Relaxed crystal structures

NaSn2As2 (R-3m), relaxed in PBE:
{"group": "R-3m", "cell": {"a": 4.069, "c": 28.069}, "sites": [["Na", "3a", 0, 0, 0], ["Sn", "6c", 0, 0, 0.2112], ["As", "6c", 0, 0, 0.4067]]}

BaCuSn (P63/mmc), relaxed in PBE:
{"group": "P6_3/mmc", "cell": {"a": 4.559, "c": 10.211}, "sites": [["Ba", "2a", 0, 0, 0], ["Cu", "2c", "1/3", "2/3", 0.25], ["Sn", "2d", "1/3", "2/3", 0.75]]}

CaCuSn (Pnma), no spin, relaxed in PBE:
{"group": "Pnma", "cell": {"a": 7.405, "b": 4.596, "c": 7.932}, "sites": [["Ca", "4c", -0.0075, 0.25, 0.7026], ["Cu", "4c", 0.1932, 0.25, 0.0852], ["Sn", "4c", 0.3081, 0.25, 0.4125]]}

LiCa2AlSn2 (Pmc21), relaxed in PBE:
{"group": "Pmc2_1", "cell": {"a": 4.659, "b": 8.408, "c": 7.689}, "sites": [["Ca", "2a", 0, 0.4465, 0.02], ["Ca", "2b", 0.5, 0.9477, 0.5057], ["Al", "2a", 0, 0.8277, 0.1669], ["Li", "2b", 0.5, 0.3179, 0.3548], ["Sn", "2a", 0, 0.1456, 0.2919], ["Sn", "2b", 0.5, 0.6491, 0.2402]]}

LiCa2AlSn2 (P21/m), no spin, relaxed in PBE:
{"group": "P2_1/m", "cell": {"a": 7.693, "b": 4.774, "c": 8.208, "beta": 90.1}, "sites": [["Ca", "2e", -0.0015, 0.25, 0.6981], ["Ca", "2e", 0.5036, 0.25, 0.7898], ["Al", "2e", 0.1688, 0.25, 0.0856], ["Li", "2e", 0.6621, 0.25, 0.4285], ["Sn", "2e", 0.282, 0.25, 0.404], ["Sn", "2e", 0.7841, 0.25, 0.0948]]}
